Relaxed structures from a DFT study of an extra Cl atom in amorphous Ta36Si14N50

They can include metastable forms, forms that only their symmetry keeps from distorting, and reference structures, such as a clean host or a free molecule. Many lattices were held, and may come from another functional. Learned potentials proposed many of the starting structures, and made any amorphous part.

A cell of the glass with one added Cl atom (1 Cl, 56 N, 16 Si and 40 Ta atoms), relaxed in r2SCAN:
113
Lattice="11.0577 0.0484 -0.0249 0.0486 11.1863 -0.1734 -0.0242 -0.1724 11.2624" pbc="T T T"
N 4.197 6.07 -0.056
Si 7.706 10.648 0.013
N 10.215 1.567 0.141
N 8.056 6.04 0.122
N 1.927 1.306 0.329
Ta 10.319 10.52 0.336
N 1.803 4.139 0.399
Ta 9.804 7.404 0.419
Ta 5.992 1.546 0.459
N 3.709 8.689 0.585
N 7.253 3.192 0.907
N 1.246 9.722 0.922
Si 2.587 2.766 1.091
N 4.309 2.758 1.09
Si 8.097 4.688 1.188
Ta 5.284 10.119 1.176
N 6.23 8.152 1.417
N 9.706 4.017 1.536
Ta 4.565 7.02 1.54
Ta 8.914 1.873 1.862
N 9.93 9.004 1.919
N 3.493 10.937 1.95
Ta 5.508 4.004 2.166
Ta 7.839 9.107 2.195
Ta 2.523 8.781 2.382
Ta 1.475 0.344 2.477
N 7.159 5.266 2.552
N 1.172 7.355 2.632
Si 6.833 0.45 2.68
N 2.358 2.299 2.75
N 4.053 5.383 2.656
N 9.765 6.448 2.701
Si 10.243 10.744 2.774
Ta 4.477 1.394 2.975
Si 10.313 4.843 2.981
N 10.677 1.643 3.075
Si 10.651 7.87 3.057
Ta 2.473 6.056 3.637
Cl 4.763 9.032 3.721
N 0.813 4.562 3.76
N 8.123 2.556 3.859
N 7.822 8.063 3.873
N 5.209 3.334 3.962
Ta 8.011 6.112 4.052
Ta 1 2.459 4.303
N 1.812 0.514 4.527
N 10.415 8.657 4.557
Ta 9.253 1.018 4.666
Si 8.932 3.788 4.81
Si 2.297 8.348 4.998
N 4.577 0.92 5.11
Ta 0.499 10.336 5.1
N 7.38 0.099 5.222
Ta 6.443 2.043 5.184
Si 5.014 4.505 5.209
N 6.301 5.735 5.221
Ta 8.404 9.431 5.329
N 3.756 5.636 5.42
N 1.476 6.708 5.53
N 10.264 2.866 5.565
Ta 0.549 4.587 6.015
N 6.465 8.774 6.042
Ta 5.631 10.664 6.021
N 9.779 11.001 6.093
N 1.877 2.776 6.174
Ta 2.749 0.916 6.323
Ta 5.388 7.166 6.301
Ta 10.821 7.767 6.349
N 5.376 3.467 6.551
Si 2.743 6.208 6.683
Ta 7.316 4.502 6.778
N 7.914 2.603 7.011
Si 9.524 5.671 6.977
N 1.289 10.959 7.041
N 9.13 8.517 7.084
N 3.969 10.502 7.106
Ta 8.044 0.626 7.35
Ta 2.423 9.276 7.383
N 1.813 5.12 7.555
N 3.685 7.263 7.652
Ta 9.842 3.147 7.859
Ta 10.537 10.235 7.935
Ta 7.372 8.882 7.993
N 6.495 10.772 7.984
N 3.564 1.818 8.13
N 0.704 8.144 8.101
Ta 1.981 3.211 8.238
Si 6.444 6.495 8.46
Ta 5.104 3.4 8.585
N 9.489 0.843 8.701
Ta 0.325 5.943 8.835
N 6.557 4.778 8.902
Ta 4.81 0.448 8.987
N 0.557 2.344 9.331
N 3.474 4.129 9.387
Ta 8.623 5.365 9.37
N 5.734 7.855 9.407
N 2.866 9.236 9.439
N 6.051 1.946 9.573
N 8.962 3.423 9.84
Ta 3.771 7.54 9.795
Si 9.194 8.841 9.845
N 0.602 10.599 9.865
N 1.968 6.541 10.087
Ta 0.891 8.488 10.127
Ta 8.361 1.615 10.282
Si 0.562 1.053 10.468
N 10.467 5.606 10.608
Si 2.732 5.047 10.656
Ta 10.86 3.737 10.792
N 4.644 -0.105 10.859
Ta 7.184 7.645 10.871
Ta 2.744 10.388 11.089

A cell of the glass after its guest was taken out (56 N, 16 Si and 40 Ta atoms), relaxed in r2SCAN:
112
Lattice="11.0577 0.0484 -0.0249 0.0486 11.1863 -0.1734 -0.0242 -0.1724 11.2624" pbc="T T T"
N 4.17 6.086 -0.041
N 10.205 1.559 0.141
N 8.02 6.029 0.128
Si 7.696 10.648 0.053
N 1.933 1.291 0.336
Ta 10.312 10.509 0.321
N 1.8 4.133 0.396
Ta 9.764 7.403 0.422
Ta 6.004 1.548 0.504
N 3.719 8.702 0.459
N 1.243 9.708 0.85
N 7.263 3.174 0.91
N 4.317 2.743 1.113
Si 2.591 2.759 1.09
Si 8.093 4.675 1.198
Ta 5.259 10.083 1.2
N 9.709 4.008 1.536
N 6.214 8.159 1.52
Ta 4.555 7.056 1.594
Ta 8.909 1.862 1.859
N 9.944 8.99 1.91
N 3.511 10.846 2.037
Ta 5.47 4.047 2.186
Ta 7.848 9.11 2.223
Ta 2.525 8.772 2.265
Ta 1.521 0.325 2.463
N 7.169 5.234 2.574
Si 6.828 0.408 2.697
N 4.058 5.397 2.692
N 9.781 6.449 2.681
N 1.197 7.353 2.693
N 2.364 2.288 2.75
Si 10.285 10.763 2.762
Ta 4.478 1.37 2.999
Si 10.322 4.843 2.974
N 10.681 1.627 3.071
Si 10.664 7.871 3.061
Ta 2.45 6.055 3.674
N 0.824 4.566 3.769
N 8.124 2.54 3.856
N 7.832 8.044 3.903
N 5.203 3.321 3.971
Ta 8.025 6.097 4.077
Ta 1.005 2.438 4.311
N 1.819 0.525 4.528
N 10.446 8.675 4.551
Ta 9.261 1.006 4.661
Si 8.932 3.771 4.801
Si 2.612 8.501 4.859
N 4.579 0.863 5.114
Ta 0.538 10.326 5.1
N 7.384 0.115 5.248
Ta 6.446 2.046 5.185
Si 5.016 4.491 5.224
N 6.288 5.741 5.223
Ta 8.386 9.441 5.317
N 3.75 5.602 5.441
N 1.578 6.833 5.53
N 10.268 2.854 5.558
Ta 0.527 4.58 6.022
N 6.378 8.812 5.962
Ta 5.618 10.685 6.074
N 9.796 10.99 6.08
N 1.875 2.768 6.187
Ta 5.32 7.188 6.236
Ta 10.835 7.768 6.317
Ta 2.731 0.891 6.364
N 5.378 3.452 6.562
Si 2.742 6.204 6.689
Ta 7.317 4.49 6.771
N 7.919 2.598 7.011
Si 9.507 5.689 6.969
N 9.113 8.479 7.039
N 1.28 10.968 7.055
N 3.976 10.532 7.214
Ta 2.468 9.213 7.303
Ta 8.064 0.623 7.356
N 1.792 5.125 7.545
N 3.655 7.288 7.644
Ta 9.839 3.171 7.849
Ta 7.356 8.856 7.95
Ta 10.584 10.231 7.902
N 6.531 10.781 8.027
N 0.704 8.162 8.071
N 3.567 1.83 8.15
Ta 1.975 3.222 8.244
Si 6.402 6.513 8.419
Ta 5.09 3.409 8.598
N 9.489 0.809 8.715
Ta 0.306 5.948 8.827
N 6.539 4.805 8.879
Ta 4.82 0.456 9.023
N 0.554 2.349 9.336
N 3.464 4.157 9.381
Ta 8.598 5.379 9.363
N 5.728 7.857 9.39
N 2.818 9.24 9.38
N 6.038 1.973 9.605
N 8.955 3.422 9.826
Ta 3.771 7.551 9.848
Si 9.145 8.84 9.829
N 0.592 10.606 9.845
N 1.941 6.555 10.081
Ta 0.86 8.491 10.097
Ta 8.353 1.613 10.271
Si 0.559 1.054 10.472
N 10.441 5.612 10.606
Si 2.722 5.069 10.663
Ta 10.851 3.747 10.788
N 4.647 -0.106 10.889
Ta 7.149 7.642 10.906
Ta 2.754 10.365 11.025

A cell of the glass with one added Cl atom (1 Cl, 56 N, 16 Si and 40 Ta atoms), relaxed in r2SCAN:
113
Lattice="10.7636 0.2143 0.0063 0.2083 11.085 0.1058 0.0055 0.1071 11.3319" pbc="T T T"
N 4.621 3.729 0.136
N 2.933 5.892 0.108
Ta 1.289 4.802 0.229
N 0.532 8.451 0.154
N 0.181 1.289 0.268
Si 8.092 5.712 0.302
Ta 4.477 7.171 0.445
N 5.527 0.989 0.52
Ta 2.183 1.805 0.465
N 2.491 10.642 0.642
Ta 9.234 8.213 0.911
Ta 0.487 10.339 0.987
N 9.18 10.351 0.965
Si 8.258 2.273 1.513
N 1.283 3.325 1.637
Si 9.983 5.839 1.704
Si 4.648 4.207 1.764
N 5.285 5.808 1.818
Ta 6.232 8.988 1.801
N 3.054 7.977 1.953
N 3.39 1.58 2.093
Ta 0.997 7.487 2.149
N 4.616 10.164 2.072
Si 2.902 9.736 2.186
Ta 10.578 2.174 2.438
Ta 5.446 0.781 2.506
Ta 7.094 6.387 2.631
N 8.06 8.354 2.653
N 5.511 3.05 2.788
N 3.375 4.652 2.924
Ta 8.906 11.063 2.873
Si 7.192 3.498 3.003
Ta 3.926 6.674 3.228
Ta 1.282 4.634 3.269
Si 2.343 1.087 3.376
Si 9.055 4.73 3.577
N 5.708 7.861 3.744
Ta 9.619 7.833 3.912
Ta 0.898 10.258 3.873
N 7.128 0.553 4.105
N 10.174 0.969 4.086
N 10.293 3.676 4.127
N 2.052 2.67 4.204
Ta 4.022 3.166 4.316
N 8.572 6.129 4.434
Ta 7.147 9.401 4.394
N 4.381 1.171 4.525
Cl 5.939 5.246 4.523
N 9.394 9.769 4.497
Ta 8.644 2.071 4.866
Ta 1.539 7.226 5.068
N 3.616 7.058 5.225
N 1.588 5.146 5.25
Si 5.048 7.999 5.458
N 1.861 9.423 5.504
N 5.236 9.759 5.566
Ta 0.937 3.205 5.784
Ta 6.114 0.574 5.902
N 10.473 7.669 5.925
Ta 3.41 10.927 5.855
N 4.18 3.95 6.06
N 7.058 2.388 6.379
N 1.848 1.263 6.508
N 10.035 2.273 6.541
Ta 8.782 6.266 6.458
Ta 9.325 9.455 6.493
N 7.286 5.002 6.883
Ta 2.899 5.534 6.873
N 5.354 7.492 7.144
N 8.117 11.02 7.122
N 10.128 4.994 7.234
Ta 6.788 9.131 7.154
Si 0.337 0.917 7.287
N 4.401 0.942 7.306
Ta 5.702 3.668 7.287
Si 1.598 9.305 7.26
Ta 8.556 3.463 7.534
N 2.014 3.702 7.515
N 10.911 10.557 7.495
N 3.231 9.702 7.574
Ta 0.417 6.703 7.899
Ta 6.456 6.268 8.241
Ta 2.886 1.981 8.328
Si 7.982 1.033 8.374
Si 8.594 7.802 8.502
N 2.888 6.519 8.632
Si 5.442 10.91 8.561
N 1.117 8.509 8.725
Ta 4.342 8.566 8.732
N 0.809 1.485 8.849
N 4.39 3.317 8.786
Ta 0.568 4.104 8.87
N 6.946 3.839 9.091
N 6.456 0.835 9.246
N 9.629 3.349 9.587
Ta 10.378 9.729 9.606
N 9.106 0.506 9.672
Ta 3.979 5.136 9.793
N 0.5 5.885 9.848
Si 10.299 1.745 10.023
N 5.439 6.558 10.031
N 3.565 1.307 10.191
N 8.906 8.58 10.155
N 1.988 3.492 10.3
Ta 1.847 7.454 10.33
Ta 5.511 2.516 10.359
Si 8.136 3.856 10.36
Ta 6.972 7.925 10.536
N 3.566 8.731 10.57
N 6.326 9.802 11.134
N 7.565 2.494 11.227
Ta 4.378 10.67 11.153
Ta 7.359 0.264 11.272

A cell of the glass after its guest was taken out (56 N, 16 Si and 40 Ta atoms), relaxed in r2SCAN:
112
Lattice="10.7636 0.2143 0.0063 0.2083 11.085 0.1058 0.0055 0.1071 11.3319" pbc="T T T"
N 2.929 5.888 0.105
N 0.57 8.489 0.129
N 4.646 3.741 0.185
Ta 1.258 4.83 0.198
Si 8.176 5.706 0.179
N 0.197 1.327 0.261
Ta 2.199 1.846 0.496
Ta 4.494 7.148 0.469
N 5.525 1.007 0.551
N 2.537 10.676 0.682
Ta 9.25 8.283 0.921
N 9.224 10.403 0.89
Ta 0.53 10.373 0.972
Si 8.23 2.236 1.552
N 1.285 3.376 1.627
Si 9.952 5.92 1.718
Si 4.688 4.251 1.818
Ta 6.223 9.002 1.816
N 5.379 5.812 1.887
N 3.092 7.979 1.954
Ta 1.029 7.533 2.129
N 3.404 1.624 2.174
Si 2.906 9.735 2.224
N 4.622 10.174 2.172
Ta 10.598 2.196 2.44
Ta 7.277 6.499 2.415
Ta 5.43 0.787 2.543
N 8.069 8.563 2.68
N 5.503 3.137 2.919
Ta 8.904 10.91 2.852
N 3.388 4.697 2.954
Si 7.202 3.353 3.176
Ta 3.989 6.711 3.242
Si 2.242 1.071 3.331
Ta 1.237 4.666 3.253
Si 8.921 4.793 3.531
N 5.775 7.711 3.901
Ta 9.625 7.844 3.919
Ta 0.879 10.221 3.862
N 10.128 0.948 4.027
N 7.114 0.463 4.115
N 10.156 3.716 4.082
N 1.925 2.658 4.175
Ta 3.917 3.112 4.283
N 8.419 6.211 4.377
Ta 7.137 9.362 4.476
N 4.412 1.136 4.579
N 9.4 9.756 4.574
Ta 8.607 1.955 4.902
Ta 1.543 7.25 5.053
N 1.554 5.162 5.234
N 3.619 6.982 5.254
Si 5.042 7.927 5.529
N 1.858 9.398 5.518
N 5.256 9.69 5.621
Ta 0.853 3.254 5.766
Ta 6.088 0.526 5.925
N 4.324 4.111 5.858
N 10.462 7.609 5.891
Ta 3.389 10.935 5.857
N 7.051 2.327 6.397
Ta 8.728 6.262 6.399
N 1.846 1.246 6.497
N 10.01 2.258 6.537
Ta 9.319 9.409 6.548
N 7.188 4.976 6.705
Ta 2.904 5.535 6.834
Ta 5.707 3.658 7.204
N 10.098 4.97 7.165
N 5.383 7.432 7.183
Ta 6.782 9.099 7.239
N 8.118 10.982 7.158
Si 0.338 0.923 7.278
N 4.394 0.938 7.321
Si 1.595 9.322 7.275
N 2.063 3.688 7.45
Ta 8.524 3.472 7.508
N 10.912 10.561 7.512
N 3.233 9.696 7.591
Ta 0.366 6.686 7.86
Ta 2.897 1.975 8.329
Ta 6.51 6.181 8.272
Si 7.979 1.036 8.371
Si 8.593 7.723 8.524
N 2.945 6.517 8.612
Si 5.434 10.912 8.594
N 1.095 8.463 8.691
Ta 4.342 8.524 8.728
N 0.824 1.505 8.831
N 4.394 3.338 8.766
Ta 0.599 4.092 8.81
N 6.976 3.885 9.054
N 6.456 0.852 9.261
N 9.647 3.343 9.539
Ta 10.383 9.731 9.62
N 9.116 0.52 9.658
Ta 3.983 5.142 9.794
N 0.496 5.883 9.8
Si 10.316 1.756 10.008
N 5.451 6.558 10.034
N 3.577 1.336 10.21
N 8.906 8.586 10.153
N 1.974 3.516 10.291
Si 8.169 3.84 10.327
Ta 1.868 7.458 10.312
Ta 5.489 2.531 10.374
Ta 6.966 7.923 10.54
N 3.573 8.723 10.576
N 7.582 2.506 11.242
N 6.335 9.821 11.186
Ta 4.393 10.678 11.15
Ta 7.376 0.285 11.256

A cell of the glass after its guest was taken out (56 N, 16 Si and 40 Ta atoms), relaxed in r2SCAN:
112
Lattice="10.7636 0.2143 0.0063 0.2083 11.085 0.1058 0.0055 0.1071 11.3319" pbc="T T T"
N 2.924 5.879 0.109
N 0.594 8.482 0.131
N 0.217 1.324 0.225
N 4.607 3.715 0.184
Ta 1.208 4.874 0.245
Si 8.265 5.683 0.244
N 5.498 1.002 0.53
Ta 2.228 1.844 0.501
Ta 4.536 7.125 0.483
N 2.584 10.687 0.702
Ta 9.27 8.256 0.92
Ta 0.56 10.38 0.949
N 9.226 10.38 0.852
Si 8.156 2.255 1.578
N 1.272 3.339 1.616
Si 4.62 4.225 1.824
Ta 6.229 8.99 1.784
N 5.324 5.788 1.898
Si 9.952 5.934 1.885
N 3.159 7.997 1.945
Ta 1.066 7.587 2.136
N 3.363 1.659 2.234
Si 2.961 9.764 2.243
N 4.689 10.214 2.229
Ta 10.572 2.157 2.353
Ta 7.254 6.383 2.508
Ta 5.433 0.875 2.555
N 8.07 8.571 2.653
Ta 8.883 10.866 2.818
N 5.466 3.118 2.899
N 3.335 4.69 2.957
Si 7.144 3.653 3.071
Ta 1.183 4.654 3.257
Ta 3.94 6.688 3.263
Si 2.175 1.163 3.415
N 10.079 3.528 3.825
Ta 0.884 10.231 3.836
N 5.734 7.719 3.854
Ta 9.631 7.811 3.916
N 10.071 0.915 3.969
Si 8.989 4.879 4.023
N 7.097 0.436 4.065
N 1.862 2.711 4.308
Ta 3.826 3.125 4.319
N 8.127 6.401 4.424
Ta 7.137 9.321 4.463
N 4.441 1.153 4.583
N 9.376 9.714 4.56
Ta 8.663 2.092 4.818
Ta 1.568 7.369 5.033
N 1.616 5.285 5.203
N 3.615 7.007 5.27
Si 5.061 7.9 5.532
N 1.86 9.426 5.514
N 5.298 9.664 5.628
Ta 0.335 3.734 5.709
Ta 3.44 10.902 5.835
Ta 6.138 0.514 5.893
N 4.316 4.117 5.884
N 10.451 7.564 5.888
N 7.088 2.345 6.288
Ta 8.765 6.183 6.352
N 10.021 2.233 6.483
Ta 9.349 9.456 6.54
N 1.981 0.97 6.646
N 7.158 4.968 6.703
Ta 2.861 5.442 6.794
Si 0.38 0.947 7.24
Ta 5.734 3.635 7.185
N 5.453 7.388 7.171
Ta 6.82 9.069 7.214
N 8.131 10.97 7.171
N 4.487 0.906 7.3
N 10.136 4.984 7.307
Si 1.611 9.325 7.289
N 1.992 3.601 7.356
Ta 8.521 3.451 7.506
N 10.927 10.572 7.542
N 3.281 9.557 7.576
Ta 0.43 6.669 7.828
Ta 2.926 1.935 8.268
Ta 6.576 6.143 8.311
Si 7.994 1.033 8.374
Si 8.631 7.683 8.516
N 2.963 6.497 8.59
Si 5.469 10.874 8.582
N 4.38 3.353 8.736
N 1.065 8.439 8.705
Ta 4.375 8.452 8.712
N 0.821 1.581 8.799
Ta 0.671 4.018 8.82
N 6.973 3.891 9.07
N 6.465 0.848 9.257
N 9.647 3.339 9.537
N 9.121 0.527 9.656
Ta 10.411 9.754 9.669
Ta 3.975 5.143 9.806
N 0.527 5.853 9.799
Si 10.321 1.762 9.987
N 5.469 6.545 10.042
N 8.929 8.589 10.118
N 3.554 1.334 10.176
N 1.97 3.56 10.341
Si 8.179 3.836 10.336
Ta 1.918 7.475 10.306
Ta 5.471 2.532 10.352
Ta 7.019 7.879 10.582
N 3.584 8.711 10.569
N 6.343 9.816 11.147
Ta 4.407 10.675 11.099
Ta 7.37 0.283 11.247
N 7.555 2.51 11.247

A cell of the glass with one added Cl atom (1 Cl, 56 N, 16 Si and 40 Ta atoms), relaxed in r2SCAN:
113
Lattice="10.9999 0.1486 -0.1137 0.1466 11.0751 -0.1838 -0.1111 -0.1854 11.3589" pbc="T T T"
N 8.35 6.003 -0.094
Si 10.17 2.498 0.046
N 5.034 2.147 0.2
N 7.597 0.498 0.346
N 0.871 2.569 0.334
N 9.625 9.628 0.28
Si 2.086 3.815 0.356
N 4.554 5.182 0.397
N 1.4 5.362 0.353
Ta 0.547 8.756 0.587
Ta 5.849 9.115 0.666
Ta 8.677 7.809 0.771
N 2.784 0.516 1.07
Si 6.287 1.3 1.06
Ta 8.232 4.21 1.104
Ta 3.564 6.905 1.159
Ta 9.562 0.316 1.557
N 9.389 2.432 1.577
N 4.157 8.729 1.599
Ta 5.052 3.901 1.768
N 1.74 7.679 1.827
N 5.606 11.106 1.801
N 2.942 3.45 1.886
N 6.67 5.282 1.9
N 9.762 4.896 1.99
N 6.807 2.634 2.071
Ta 0.314 6.028 2.058
N 7.351 8.873 2.061
N 9.987 7.67 2.306
Ta 1.615 1.942 2.4
Ta 3.694 10.421 2.502
Si 0.617 10.381 2.812
N 8.164 0.258 3.046
Ta 6.947 7.017 2.956
Ta 10.404 3.379 3.188
Ta 6.604 10.288 3.362
N 1.876 0.217 3.492
Si 4.531 5.911 3.454
Si 7.418 1.89 3.57
Ta 2.248 7.176 3.833
Ta 2.513 4.251 3.888
N 3.011 9.03 4.032
N 4.642 10.952 4.244
N 8.983 2.297 4.328
Ta 10.028 7.882 4.333
N 6.048 8.551 4.265
N 0.216 9.555 4.31
N 1.159 2.592 4.373
Ta 9.627 11.036 4.389
N 8.194 6.654 4.548
N 3.897 2.531 4.619
Si 0.26 5.495 4.6
Ta 2.75 0.975 5.219
Ta 5.618 1.449 5.339
Si 6.023 4.252 5.366
Ta 4.452 9.063 5.5
N 8.928 9.298 5.476
Ta 1.531 9.138 5.792
Ta 4.064 6.091 5.856
Ta 7.242 7.967 5.852
Si 8.99 2.304 6.047
N 2.704 7.583 6.069
Ta 9.168 5.679 6.241
N 10.025 0.916 6.344
Ta 0.811 3.546 6.272
N 2.534 4.79 6.351
N 5.857 10.605 6.412
N 7.448 1.735 6.51
Ta 3.91 3.341 6.567
N 7.241 4.665 6.567
N 3.029 10.437 6.556
Ta 7.845 10.71 6.573
N 9.741 3.682 6.706
N 5.402 7.478 6.654
N 2.148 2.047 6.82
Ta 1.298 6.356 7.082
Ta 9.889 8.427 7.221
N 8.066 7.078 7.507
N 0.487 9.618 7.497
N 10.452 6.573 7.731
Ta 4.376 0.437 7.812
Ta 6.386 2.972 7.763
Si 10.49 0.174 7.855
Ta 6.205 5.968 7.909
N 9.162 10.456 8.194
N 4.328 2.523 8.394
N 0.792 3.717 8.454
Ta 2.177 9.901 8.73
Ta 2.076 2.256 8.85
Ta 9.918 3.957 8.797
N 0.596 0.829 8.971
N 3.546 8.436 9.031
Cl 6.536 0.828 9.082
N 1.788 6.338 9.084
Si 4.972 9.397 9.178
Ta 8.959 6.423 9.314
N 4.696 5.855 9.359
Si 7.418 4.145 9.688
N 2.921 0.563 9.764
Si 3.313 6.905 9.809
Si 6.959 8.229 9.798
Ta 4.775 3.866 9.979
Si 0.576 5.819 10.247
Ta 8.56 10.386 10.213
N 2.854 3.38 10.303
N 1.275 9.297 10.356
N 9.047 3.392 10.538
N 4.953 10.236 10.707
N 10.491 7.158 10.829
N 10.006 0.673 10.896
Ta 1.046 0.231 11.088
Si 3.894 0.569 11.208
Ta 6.173 6.057 11.159

A cell of the glass after its guest was taken out (56 N, 16 Si and 40 Ta atoms), relaxed in r2SCAN:
112
Lattice="10.9999 0.1486 -0.1137 0.1466 11.0751 -0.1838 -0.1111 -0.1854 11.3589" pbc="T T T"
Ta 6.257 6.239 -0.155
N 8.309 6.011 -0.09
Si 10.193 2.529 -0.023
N 7.541 0.568 0.123
N 5.04 2.19 0.149
N 0.909 2.604 0.224
Si 2.186 3.824 0.347
N 9.636 9.648 0.305
N 4.566 5.126 0.477
N 1.62 5.426 0.485
Ta 0.543 8.742 0.616
Ta 5.799 9.163 0.642
Ta 8.663 7.827 0.743
N 2.805 0.491 1.016
Si 6.279 1.303 0.985
Ta 8.228 4.209 1.097
Ta 3.522 6.828 1.213
N 9.405 2.435 1.519
Ta 9.617 0.339 1.555
N 4.144 8.713 1.602
N 5.629 11.112 1.758
N 2.983 3.362 1.88
Ta 5.068 3.893 1.883
N 9.815 4.869 1.934
N 6.707 5.287 1.901
N 1.734 7.73 1.88
N 6.816 2.615 2.029
Ta 0.295 6.043 2.04
N 7.336 8.884 1.998
Ta 1.667 1.861 2.347
N 9.942 7.672 2.299
Ta 3.75 10.41 2.508
N 8.153 0.285 2.94
Ta 6.915 7.064 2.94
Si 0.601 10.342 2.881
Ta 10.449 3.335 3.127
Ta 6.645 10.244 3.364
N 1.904 0.128 3.476
Si 7.457 1.862 3.517
Si 4.532 5.907 3.558
Ta 2.224 7.168 3.827
Ta 2.47 4.254 3.863
N 5.983 8.462 4.187
N 3.108 8.953 4.235
N 4.701 11.035 4.231
N 8.997 2.276 4.308
N 1.217 2.48 4.297
Ta 9.958 7.859 4.305
N 0.211 9.492 4.372
Ta 9.511 10.891 4.361
N 8.176 6.647 4.484
N 3.913 2.564 4.621
Si 0.258 5.481 4.605
Ta 2.758 1.043 5.187
Si 5.916 4.29 5.16
Ta 5.619 1.541 5.296
Ta 4.712 9.331 5.542
N 8.917 9.2 5.652
Ta 7.197 7.918 5.802
Ta 1.593 9.021 5.823
Si 9.042 2.245 6.032
Ta 3.977 6.109 5.952
Ta 0.834 3.423 6.12
N 2.507 4.619 6.089
Ta 9.109 5.621 6.172
N 2.341 7.247 6.19
N 9.985 0.803 6.303
N 7.116 4.826 6.369
N 7.475 1.752 6.597
N 2.975 10.34 6.562
Ta 7.755 10.716 6.568
N 5.79 10.981 6.609
Ta 4.037 3.346 6.69
N 9.787 3.63 6.687
N 5.319 7.515 6.66
N 2.319 1.962 7.008
Ta 9.904 8.28 7.258
Ta 1.274 5.979 7.399
N 8.015 7.085 7.479
N 0.442 9.526 7.532
Ta 6.577 3.24 7.65
Si 10.407 0.088 7.829
Ta 4.07 0.617 7.767
N 10.326 6.303 7.782
Ta 6.142 6.051 7.991
N 1.029 4.058 8.154
N 9.037 10.492 8.198
N 4.808 2.459 8.464
Ta 2.152 9.865 8.723
Ta 10.075 4.233 8.801
N 0.439 0.835 8.945
Ta 1.743 2.355 8.911
N 3.566 8.495 9.077
Si 4.983 9.523 9.134
N 1.778 6.422 9.28
Ta 8.821 6.503 9.328
N 4.701 5.891 9.456
N 2.869 0.624 9.677
Si 7.535 4.179 9.742
Si 6.907 8.251 9.833
Si 3.342 6.978 9.905
Ta 4.861 3.824 9.997
N 2.882 3.383 10.227
Ta 8.576 10.339 10.201
Si 0.595 5.736 10.407
N 1.244 9.317 10.393
N 9.132 3.468 10.479
N 4.972 10.33 10.662
N 10.031 0.672 10.911
Ta 1.06 0.267 11.031
N 10.518 7.083 11.015
Si 3.878 0.636 11.132

A cell of the glass after its guest was taken out (56 N, 16 Si and 40 Ta atoms), relaxed in r2SCAN:
112
Lattice="10.9999 0.1486 -0.1137 0.1466 11.0751 -0.1838 -0.1111 -0.1854 11.3589" pbc="T T T"
N 8.328 6.066 -0.091
Si 10.152 2.564 0.007
N 5.021 2.164 0.116
N 9.579 9.705 0.238
N 7.546 0.594 0.311
N 0.848 2.645 0.308
Si 2.118 3.848 0.3
N 4.546 5.156 0.302
N 1.579 5.467 0.443
Ta 0.522 8.838 0.536
Ta 5.784 9.136 0.64
Ta 8.649 7.873 0.758
N 2.758 0.543 0.956
Si 6.236 1.341 1.044
Ta 8.219 4.269 1.073
Ta 3.48 6.868 1.093
Ta 9.539 0.35 1.548
N 9.338 2.478 1.535
N 4.067 8.737 1.539
Ta 5.022 3.93 1.708
N 2.948 3.427 1.837
N 1.69 7.784 1.801
N 6.633 5.315 1.876
N 5.408 0.045 1.958
N 9.724 4.953 2.001
N 7.302 8.908 2.013
N 6.739 2.66 2.083
Ta 0.283 6.117 2.055
Ta 1.615 1.963 2.338
N 9.913 7.731 2.337
Ta 3.66 10.435 2.428
Ta 6.94 7.037 2.931
Si 0.538 10.477 2.909
N 8.127 0.307 3.051
Ta 10.3 3.378 3.172
Si 4.497 5.977 3.335
Ta 6.562 10.294 3.335
N 1.87 0.244 3.439
Si 7.36 1.919 3.596
Ta 2.517 4.299 3.831
Ta 2.206 7.219 3.787
N 2.96 9.079 4.096
N 1.104 2.67 4.192
N 6.053 8.51 4.218
N 4.663 10.832 4.229
Ta 10.078 7.947 4.337
N 0.145 9.664 4.411
N 8.88 2.37 4.452
N 8.173 6.734 4.546
Ta 9.496 11.111 4.481
N 3.848 2.409 4.586
Si 0.252 5.532 4.559
Ta 2.83 0.652 5.304
Ta 5.578 1.347 5.284
Si 6.077 4.103 5.399
Ta 4.452 8.929 5.516
N 8.815 9.408 5.52
Ta 4.109 6.01 5.735
Ta 7.306 8.025 5.805
Ta 1.524 9.076 5.834
Ta 0.824 3.499 6.079
N 2.582 4.679 6.106
N 2.689 7.467 6.11
Ta 9.221 5.671 6.189
Si 8.81 2.431 6.273
N 6.02 10.273 6.358
N 9.769 0.931 6.454
Ta 3.907 3.193 6.487
N 7.347 4.605 6.503
N 5.482 7.321 6.581
N 3.174 10.31 6.644
N 2.136 1.958 6.749
N 9.888 3.733 6.677
Ta 7.589 0.012 7.128
Ta 10.011 8.383 7.239
Ta 1.381 6.099 7.256
N 8.092 7.161 7.47
N 0.578 9.709 7.536
Ta 6.587 2.724 7.718
Ta 6.321 5.874 7.828
N 10.448 6.397 7.756
Si 10.475 0.211 7.891
Ta 4.731 0.419 7.893
N 1.085 4.045 8.146
N 9.24 10.365 8.228
N 4.498 2.475 8.312
N 6.651 0.722 8.692
Ta 1.923 2.335 8.748
Ta 2.342 9.832 8.709
Ta 10.126 4.223 8.764
N 0.356 1.161 8.962
N 3.67 8.38 9.02
N 1.833 6.397 9.19
Si 5.087 9.376 9.189
N 4.774 5.75 9.256
Ta 8.907 6.508 9.304
N 2.937 0.565 9.567
Si 7.571 4.034 9.608
Si 3.436 6.846 9.78
Si 6.996 8.242 9.846
Ta 4.835 3.752 9.927
N 2.861 3.345 10.225
Ta 8.481 10.508 10.16
Si 0.618 5.802 10.341
N 1.336 9.342 10.338
N 9.142 3.532 10.501
N 4.945 10.277 10.673
N 9.964 0.725 10.892
N 10.521 7.182 10.884
Ta 1.01 0.318 10.993
Si 3.857 0.611 11.084
Ta 6.182 6.034 11.098
